Relaxed surfaces of Zr2Ni3Al5 (Cmc21)

Miller indices refer to the conventional cell with roughly a = 4.0 Å, b = 23.9 Å, c = 6.4 Å. A slab's termination, or an adsorbate's site, needn't be the most stable one. Unless it was free, the lattice is the bulk crystal's, which may come from another functional.

A (010) slab with CO added as an adsorbate (20 Al, 1 C, 12 Ni, 1 O and 8 Zr atoms), relaxed in RPBE with the first 26 atoms held:
42
Lattice="4.0627 6.4394 0 -4.0627 6.4394 0 0 0 25.8678" pbc="T T F"
Al 0 6.376 6.496
Al 0 12.815 6.496
Ni -2.031 7.917 6.638
Ni 2.031 7.917 6.638
Al -2.031 4.039 6.982
Al 2.031 4.039 6.982
Al 0 2.229 7.874
Al 0 8.668 7.874
Ni 0 4.633 8.162
Ni 0 11.072 8.162
Zr -2.031 6.481 8.709
Zr 2.031 6.481 8.709
Zr -2.031 3.22 9.778
Zr 2.031 3.22 9.778
Ni 0 1.433 10.387
Ni 0 7.873 10.387
Al 0 5.362 10.527
Al 0 11.802 10.527
Al -2.031 7.321 11.596
Al 2.031 7.321 11.596
Ni -2.031 4.84 11.85
Ni 2.031 4.84 11.85
Al 0 3.124 12.247
Al 0 9.563 12.247
Zr 0 6.194 13.403
Zr 0 12.633 13.403
Al -2.028 4.288 14.277
Al 2.039 4.286 14.278
Al -2.029 8.041 14.355
Al 2.04 8.041 14.353
Ni 0.008 2.936 14.692
Ni 0.014 9.372 14.68
Ni -2.036 6.152 15.936
Ni 2.031 6.157 15.935
Al -0.001 4.939 16.148
Al -0.002 0.955 16.203
Al -0.007 11.225 16.229
Al -0.005 7.541 16.271
Zr 1.739 2.967 17.042
Zr -1.784 2.976 17.061
C 0.078 2.985 18.382
O -0.979 3.001 19.078

A (010) slab with CO added as an adsorbate (20 Al, 1 C, 12 Ni, 1 O and 8 Zr atoms), relaxed in RPBE with the first 28 atoms held:
42
Lattice="4.0627 6.4394 0 -4.0627 6.4394 0 0 0 25.8678" pbc="T T F"
Zr -2.031 9.399 6.521
Zr 2.031 9.399 6.521
Al 0 1.034 7.05
Al 0 4.853 7.095
Al 0 7.473 7.05
Al 0 11.292 7.095
Ni -2.031 6.158 7.484
Ni 2.031 6.158 7.484
Ni 0 2.932 8.67
Ni 0 9.371 8.67
Al -2.031 4.291 9.124
Al 2.031 4.291 9.124
Al -2.031 8.039 9.072
Al 2.031 8.039 9.072
Zr 0 6.194 9.965
Zr 0 12.633 9.965
Al 0 3.124 11.121
Al 0 9.563 11.121
Ni -2.031 4.84 11.517
Ni 2.031 4.84 11.517
Al -2.031 7.321 11.771
Al 2.031 7.321 11.771
Al 0 5.362 12.841
Al 0 11.802 12.841
Ni 0 1.433 12.98
Ni 0 7.873 12.98
Zr -2.031 3.22 13.59
Zr 2.031 3.22 13.59
Zr -2.031 6.478 14.67
Zr 2.031 6.488 14.65
Ni 0.002 4.632 15.212
Ni -0.002 11.072 15.212
Al -0.015 2.225 15.467
Al 0.015 8.665 15.467
Al 2.031 4.033 16.368
Al -2.031 4.055 16.396
Ni -2.031 7.914 16.703
Al 0.045 6.404 16.833
Al 4.018 6.404 16.834
Ni 2.031 8.064 16.875
C 2.031 8.646 18.557
O 2.031 8.945 19.684

A (010) slab (20 Al, 12 Ni and 8 Zr atoms), relaxed in RPBE with the first 26 atoms held:
40
Lattice="4.0627 6.4394 0 -4.0627 6.4394 0 0 0 25.8678" pbc="T T F"
Al 0 6.376 6.496
Al 0 12.815 6.496
Ni -2.031 7.917 6.638
Ni 2.031 7.917 6.638
Al -2.031 4.039 6.982
Al 2.031 4.039 6.982
Al 0 2.229 7.874
Al 0 8.668 7.874
Ni 0 4.633 8.162
Ni 0 11.072 8.162
Zr -2.031 6.481 8.709
Zr 2.031 6.481 8.709
Zr -2.031 3.22 9.778
Zr 2.031 3.22 9.778
Ni 0 1.433 10.387
Ni 0 7.873 10.387
Al 0 5.362 10.527
Al 0 11.802 10.527
Al -2.031 7.321 11.596
Al 2.031 7.321 11.596
Ni -2.031 4.84 11.85
Ni 2.031 4.84 11.85
Al 0 3.124 12.247
Al 0 9.563 12.247
Zr 0 6.194 13.403
Zr 0 12.633 13.403
Al -2.031 4.288 14.243
Al 2.031 4.288 14.243
Al -2.032 8.037 14.298
Al 2.032 8.037 14.298
Ni 0 2.93 14.699
Ni 0 9.37 14.696
Ni -2.03 6.156 15.885
Ni 2.032 6.156 15.885
Al 0.001 1.031 16.318
Al 0.001 4.852 16.274
Al 0.001 7.473 16.311
Al 0.001 11.289 16.268
Zr -2.031 9.397 16.851
Zr 2.035 9.396 16.851
